Relaxed structures from a DFT study of N2O adsorbed on α-cristobalite SiO2(101) with 4.9 Si-CH3 per nm²

They can include metastable forms and reference structures, such as a clean host or a free molecule. Learned potentials proposed many of the starting structures, and made any amorphous part.

A slab (C8H32N2O57Si32), relaxed in r2SCAN+rVV10 with the first 40 atoms held:
131
Lattice="12.8567 0 0 -2.0524 12.6918 0 0 0 26" pbc="T T F"
H 7.08 2.814 5
H 3.353 5.987 5
H -0.375 9.16 5
H 8.755 12.333 5
H 1.73 0.184 5.474
H 10.859 3.357 5.474
H 7.132 6.53 5.474
H 3.405 9.703 5.474
O 5.86 1.102 6.332
O 2.133 4.275 6.332
O 11.262 7.448 6.332
O 7.535 10.621 6.332
Si 6.589 2.542 6.355
Si 2.862 5.715 6.355
Si -0.866 8.888 6.355
Si 8.264 12.061 6.355
Si 2.254 0.294 6.843
O 9.267 0.518 6.773
Si 11.383 3.467 6.843
O 5.539 3.691 6.773
Si 7.656 6.64 6.843
O 1.812 6.864 6.773
Si 3.929 9.813 6.843
O 10.941 10.037 6.773
O 0 2.816 6.898
O 9.129 5.989 6.898
O 5.402 9.162 6.898
O 1.675 12.335 6.898
Si 5.232 0.017 7.345
O 2.383 1.84 7.29
Si 1.505 3.19 7.345
O 11.512 5.013 7.29
Si 10.634 6.363 7.345
O 7.785 8.186 7.29
Si 6.907 9.536 7.345
O 4.058 11.358 7.29
O 7.806 2.577 7.414
O 4.078 5.75 7.414
O 0.351 8.923 7.414
O 9.48 12.096 7.414
Si 9.104 1.719 7.844
Si 5.375 4.893 7.841
Si 1.648 8.066 7.842
Si 10.777 11.239 7.841
O 10.408 2.674 7.865
O 6.68 5.845 7.865
O 2.953 9.018 7.865
O -0.774 12.191 7.865
O 5.271 0.632 8.842
O 1.55 3.815 8.838
O 10.671 6.974 8.843
O 6.953 10.149 8.842
O 8.909 1.121 9.329
O 5.161 4.293 9.32
O 1.435 7.471 9.324
O 10.56 10.643 9.321
Si 4.731 0.365 10.338
O 0.242 2.115 10.328
Si 1.003 3.539 10.33
Si 10.133 6.716 10.343
Si 6.413 9.884 10.339
O 9.371 5.294 10.382
O 5.653 8.462 10.37
O 1.926 11.631 10.37
O 5.379 11.057 10.746
Si 9.538 1.281 10.807
O 3.7 1.532 10.76
O 7.266 3.763 10.833
Si 5.805 4.449 10.791
O -0.027 4.703 10.763
O 3.543 6.943 10.832
Si 2.08 7.623 10.796
O 9.111 7.893 10.759
O -0.188 10.11 10.823
Si -1.649 10.798 10.79
O 11.001 0.604 10.887
O 9.683 2.833 11.239
O 5.963 6.002 11.219
O 2.23 9.175 11.233
O -1.483 12.353 11.212
Si 12.511 0.997 11.347
O 5.945 0.402 11.41
O 2.207 3.557 11.415
Si 8.751 4.161 11.364
O 11.348 6.745 11.413
Si 5.034 7.33 11.352
O 7.617 9.919 11.421
Si 1.298 10.503 11.351
O 8.558 0.525 11.847
O 4.825 3.708 11.837
O 1.108 6.872 11.841
O 10.235 10.062 11.844
Si 5.206 12.241 11.843
Si 3.535 2.725 11.852
Si -0.191 5.899 11.853
Si 8.942 9.08 11.859
C 12.536 1.615 13.089
C 8.665 4.722 13.119
C 4.963 7.888 13.108
C 1.202 11.077 13.103
H 7.825 5.409 13.243
H 4.151 8.608 13.234
H 0.343 11.741 13.22
H 11.631 2.189 13.298
H 0.529 2.274 13.27
H 9.569 5.237 13.444
H 5.886 8.365 13.438
H 2.089 11.625 13.422
C 5.005 11.572 13.547
C 3.378 2.085 13.571
C -0.369 5.265 13.572
H 7.997 7.668 13.649
C 8.781 8.42 13.569
H 4.138 10.916 13.619
H 2.586 1.343 13.671
H 11.694 4.523 13.661
H 12.595 0.787 13.796
H 8.502 3.867 13.778
H 4.763 7.039 13.766
H 1.062 10.228 13.775
H 5.882 10.986 13.828
H 4.318 1.618 13.871
H 0.565 4.8 13.894
H 9.723 7.954 13.867
H 3.173 2.9 14.268
H -0.588 6.084 14.261
H 8.565 9.225 14.274
N 8.309 12.008 14.326
H 4.881 12.378 14.274
N 9.886 0.318 14.522
O 9.394 1.369 14.727

A slab (C8H32N2O57Si32), relaxed in r2SCAN+rVV10 with the first 40 atoms held:
131
Lattice="12.8567 0 0 -2.0524 12.6918 0 0 0 26" pbc="T T F"
H 7.08 2.814 5
H 3.353 5.987 5
H -0.375 9.16 5
H 8.755 12.333 5
H 1.73 0.184 5.474
H 10.859 3.357 5.474
H 7.132 6.53 5.474
H 3.405 9.703 5.474
O 5.86 1.102 6.332
O 2.133 4.275 6.332
O 11.262 7.448 6.332
O 7.535 10.621 6.332
Si 6.589 2.542 6.355
Si 2.862 5.715 6.355
Si -0.866 8.888 6.355
Si 8.264 12.061 6.355
Si 2.254 0.294 6.843
O 9.267 0.518 6.773
Si 11.383 3.467 6.843
O 5.539 3.691 6.773
Si 7.656 6.64 6.843
O 1.812 6.864 6.773
Si 3.929 9.813 6.843
O 10.941 10.037 6.773
O 0 2.816 6.898
O 9.129 5.989 6.898
O 5.402 9.162 6.898
O 1.675 12.335 6.898
Si 5.232 0.017 7.345
O 2.383 1.84 7.29
Si 1.505 3.19 7.345
O 11.512 5.013 7.29
Si 10.634 6.363 7.345
O 7.785 8.186 7.29
Si 6.907 9.536 7.345
O 4.058 11.358 7.29
O 7.806 2.577 7.414
O 4.078 5.75 7.414
O 0.351 8.923 7.414
O 9.48 12.096 7.414
Si 9.103 1.72 7.843
Si 5.377 4.893 7.842
Si 1.648 8.066 7.841
Si 10.778 11.239 7.841
O 10.409 2.672 7.866
O 6.68 5.848 7.865
O 2.953 9.018 7.865
O -0.774 12.191 7.865
O 5.271 0.632 8.841
O 1.546 3.801 8.844
O 10.675 6.995 8.835
O 6.954 10.148 8.841
O 8.89 1.134 9.33
O 5.181 4.288 9.322
O 1.433 7.464 9.319
O 10.563 10.638 9.32
Si 4.738 0.356 10.338
Si 1.018 3.521 10.344
O 9.419 5.253 10.315
Si 10.147 6.696 10.328
Si 6.418 9.874 10.336
O 0.275 2.089 10.365
O 5.658 8.452 10.366
O 1.939 11.618 10.361
O 5.387 11.043 10.749
O 11.002 0.593 10.827
Si 9.538 1.269 10.802
O 3.706 1.518 10.771
O 7.292 3.777 10.85
Si 5.823 4.445 10.795
O -0.022 4.678 10.775
O 3.55 6.927 10.813
Si 2.086 7.608 10.787
O 9.096 7.833 10.787
O -0.176 10.102 10.815
Si -1.642 10.777 10.79
O 5.973 5.998 11.222
O 2.24 9.159 11.226
O -1.498 12.325 11.239
O 9.684 2.813 11.269
Si 8.788 4.169 11.347
Si 5.036 7.32 11.345
Si 1.312 10.49 11.344
O 5.953 0.387 11.408
Si 12.494 0.971 11.353
O 2.231 3.559 11.417
O 11.361 6.732 11.398
O 7.632 9.902 11.406
O 8.568 0.506 11.846
O 4.848 3.694 11.836
O 1.121 6.852 11.836
O 10.251 10.009 11.83
Si 5.213 12.228 11.844
Si 3.552 2.718 11.858
Si -0.183 5.885 11.852
Si 8.943 9.051 11.856
C 12.416 1.553 13.1
C 8.798 4.842 13.075
C 4.949 7.868 13.106
C 1.23 11.061 13.096
H 11.659 2.335 13.192
H 9.448 5.714 13.152
H 0.423 11.787 13.207
H 4.078 8.508 13.253
H 7.794 5.146 13.377
H 5.832 8.425 13.42
H 2.154 11.534 13.43
H 0.507 1.964 13.451
C 5.016 11.544 13.546
C 3.398 2.088 13.58
C -0.375 5.269 13.576
C 8.755 8.456 13.588
H 4.308 10.715 13.551
H 2.603 1.351 13.689
H 11.625 4.605 13.685
H 7.973 7.703 13.688
H 12.129 0.735 13.763
H 9.163 4.109 13.795
H 4.84 7.001 13.761
H 1.018 10.219 13.758
H 4.339 1.618 13.876
H 0.519 4.72 13.878
H 9.693 8.019 13.938
H 5.973 11.168 13.913
O 7.113 2.216 13.989
H 8.513 9.292 14.248
H 4.649 12.295 14.248
H 3.203 2.909 14.274
H -0.504 6.106 14.266
N 8.149 1.873 14.438
N 9.139 1.549 14.864

A slab (C8H32N2O57Si32), relaxed in r2SCAN+rVV10 with the first 40 atoms held:
131
Lattice="12.8567 0 0 -2.0524 12.6918 0 0 0 26" pbc="T T F"
H 7.08 2.814 5
H 3.353 5.987 5
H -0.375 9.16 5
H 8.755 12.333 5
H 1.73 0.184 5.474
H 10.859 3.357 5.474
H 7.132 6.53 5.474
H 3.405 9.703 5.474
O 5.86 1.102 6.332
O 2.133 4.275 6.332
O 11.262 7.448 6.332
O 7.535 10.621 6.332
Si 6.589 2.542 6.355
Si 2.862 5.715 6.355
Si -0.866 8.888 6.355
Si 8.264 12.061 6.355
Si 2.254 0.294 6.843
O 9.267 0.518 6.773
Si 11.383 3.467 6.843
O 5.539 3.691 6.773
Si 7.656 6.64 6.843
O 1.812 6.864 6.773
Si 3.929 9.813 6.843
O 10.941 10.037 6.773
O 0 2.816 6.898
O 9.129 5.989 6.898
O 5.402 9.162 6.898
O 1.675 12.335 6.898
Si 5.232 0.017 7.345
O 2.383 1.84 7.29
Si 1.505 3.19 7.345
O 11.512 5.013 7.29
Si 10.634 6.363 7.345
O 7.785 8.186 7.29
Si 6.907 9.536 7.345
O 4.058 11.358 7.29
O 7.806 2.577 7.414
O 4.078 5.75 7.414
O 0.351 8.923 7.414
O 9.48 12.096 7.414
Si 9.104 1.72 7.843
Si 5.375 4.893 7.841
Si 1.648 8.066 7.841
Si 10.777 11.239 7.841
O 10.408 2.673 7.865
O 6.68 5.846 7.865
O 2.953 9.018 7.865
O -0.774 12.191 7.865
O 5.271 0.633 8.841
O 1.55 3.815 8.838
O 10.67 6.975 8.843
O 6.952 10.15 8.841
O 8.906 1.123 9.329
O 5.163 4.292 9.32
O 1.436 7.47 9.323
O 10.56 10.641 9.32
Si 4.735 0.363 10.338
O 0.25 2.109 10.328
Si 1.007 3.536 10.331
Si 10.137 6.712 10.343
Si 6.415 9.882 10.338
O 9.381 5.286 10.378
O 5.658 8.458 10.366
O 1.933 11.627 10.368
O 5.379 11.051 10.749
Si 9.54 1.277 10.805
O 3.702 1.528 10.763
O 7.27 3.762 10.831
Si 5.809 4.446 10.791
O -0.026 4.697 10.765
O 3.546 6.94 10.826
Si 2.083 7.619 10.793
O 9.11 7.883 10.766
O -0.184 10.109 10.818
Si -1.645 10.794 10.789
O 11.005 0.601 10.874
O 9.685 2.827 11.244
O 5.965 5.999 11.22
O 2.233 9.171 11.232
O -1.482 12.348 11.214
Si 12.511 0.993 11.344
Si 5.037 7.327 11.348
Si 1.302 10.499 11.349
O 5.951 0.402 11.408
O 2.211 3.556 11.414
Si 8.756 4.159 11.363
O 11.353 6.743 11.412
O 7.621 9.917 11.416
O 8.564 0.517 11.846
O 4.83 3.703 11.836
O 1.113 6.865 11.839
O 10.24 10.053 11.841
Si 5.209 12.238 11.843
Si 3.538 2.723 11.852
Si -0.188 5.895 11.852
Si 8.944 9.077 11.858
C 12.528 1.609 13.086
C 8.671 4.727 13.115
C 4.962 7.889 13.104
C 1.207 11.074 13.101
H 7.834 5.417 13.236
H 4.14 8.595 13.231
H 0.353 11.744 13.217
H 0.533 2.249 13.28
H 11.632 2.202 13.283
H 9.577 5.242 13.435
H 5.879 8.382 13.428
H 2.098 11.614 13.42
C 5.006 11.573 13.549
C 3.38 2.085 13.572
C -0.365 5.265 13.573
C 8.778 8.432 13.573
H 4.163 10.885 13.609
H 2.591 1.341 13.672
H 11.697 4.525 13.665
H 7.986 7.689 13.662
H 12.558 0.778 13.793
H 8.508 3.877 13.781
H 4.778 7.039 13.764
H 1.06 10.225 13.772
H 5.9 11.02 13.847
H 4.321 1.622 13.877
H 0.568 4.798 13.894
H 9.714 7.96 13.878
O 8.356 11.956 14.128
H 3.17 2.902 14.267
H -0.581 6.086 14.261
H 8.568 9.245 14.271
H 4.84 12.377 14.269
N 9.902 0.261 14.504
N 9.422 1.213 14.863

A slab (C8H32N2O57Si32), relaxed in r2SCAN+rVV10 with the first 40 atoms held:
131
Lattice="12.8567 0 0 -2.0524 12.6918 0 0 0 26" pbc="T T F"
H 7.08 2.814 5
H 3.353 5.987 5
H -0.375 9.16 5
H 8.755 12.333 5
H 1.73 0.184 5.474
H 10.859 3.357 5.474
H 7.132 6.53 5.474
H 3.405 9.703 5.474
O 5.86 1.102 6.332
O 2.133 4.275 6.332
O 11.262 7.448 6.332
O 7.535 10.621 6.332
Si 6.589 2.542 6.355
Si 2.862 5.715 6.355
Si -0.866 8.888 6.355
Si 8.264 12.061 6.355
Si 2.254 0.294 6.843
O 9.267 0.518 6.773
Si 11.383 3.467 6.843
O 5.539 3.691 6.773
Si 7.656 6.64 6.843
O 1.812 6.864 6.773
Si 3.929 9.813 6.843
O 10.941 10.037 6.773
O 0 2.816 6.898
O 9.129 5.989 6.898
O 5.402 9.162 6.898
O 1.675 12.335 6.898
Si 5.232 0.017 7.345
O 2.383 1.84 7.29
Si 1.505 3.19 7.345
O 11.512 5.013 7.29
Si 10.634 6.363 7.345
O 7.785 8.186 7.29
Si 6.907 9.536 7.345
O 4.058 11.358 7.29
O 7.806 2.577 7.414
O 4.078 5.75 7.414
O 0.351 8.923 7.414
O 9.48 12.096 7.414
Si 9.103 1.72 7.842
Si 5.375 4.892 7.839
Si 1.65 8.065 7.843
Si 10.777 11.238 7.844
O 10.408 2.672 7.865
O 6.679 5.846 7.866
O 2.954 9.019 7.864
O -0.774 12.191 7.865
O 5.277 0.635 8.841
O 1.542 3.803 8.843
O 10.666 6.982 8.842
O 6.955 10.164 8.831
O 8.889 1.129 9.326
O 5.159 4.291 9.318
O 1.461 7.461 9.324
O 10.563 10.645 9.327
Si 4.725 0.39 10.337
Si 1 3.555 10.343
Si 10.123 6.724 10.34
Si 6.415 9.917 10.327
O 0.24 2.132 10.386
O 9.366 5.298 10.366
O 5.672 8.482 10.364
O 1.886 11.677 10.371
O 3.717 1.583 10.741
O 5.372 11.083 10.714
O 10.988 0.603 10.844
Si 9.526 1.286 10.801
O 7.265 3.765 10.832
Si 5.808 4.454 10.785
O -0.023 4.734 10.752
Si 2.083 7.653 10.804
O 9.091 7.894 10.76
O -0.191 10.121 10.843
Si -1.653 10.8 10.801
O 3.551 6.971 10.869
O 9.682 2.838 11.232
O 5.98 6.017 11.179
O 2.245 9.215 11.175
O -1.504 12.355 11.229
Si 5.056 7.334 11.306
O 5.929 0.404 11.422
Si 12.479 0.993 11.363
O 2.211 3.594 11.419
Si 8.753 4.167 11.352
O 11.33 6.753 11.418
O 7.629 9.968 11.39
Si 1.301 10.524 11.351
O 8.543 0.542 11.845
Si 3.537 2.757 11.849
O 4.827 3.745 11.849
Si -0.193 5.925 11.848
O 1.089 6.917 11.835
Si 8.922 9.093 11.846
Si 5.201 12.248 11.835
O 10.234 10.048 11.851
O 5.143 7.83 12.883
C 12.405 1.552 13.12
C 8.67 4.749 13.1
C 1.253 11.053 13.117
H 11.574 2.249 13.247
H 7.903 5.52 13.194
H 0.4 11.712 13.288
H 0.46 2.057 13.442
H 9.614 5.173 13.446
H 2.155 11.586 13.419
H 4.3 10.721 13.537
C 5.045 11.518 13.518
H 2.585 1.341 13.632
C 3.372 2.091 13.557
C -0.343 5.278 13.565
N 3.829 7.888 13.607
H 7.724 7.892 13.606
C 8.655 8.46 13.553
H 11.728 4.53 13.663
H 12.232 0.7 13.781
H 8.402 3.922 13.762
H 1.143 10.179 13.764
H 6.01 11.09 13.799
H 4.311 1.622 13.86
H 0.601 4.816 13.862
H 9.477 7.817 13.871
H 3.152 2.892 14.266
H -0.549 6.092 14.264
H 8.586 9.293 14.256
H 4.775 12.267 14.266
N 3.951 8.067 14.79
H 5.803 9.019 14.994
H 5.833 7.275 15.24
C 5.256 8.182 15.428
H 5.1 8.329 16.491
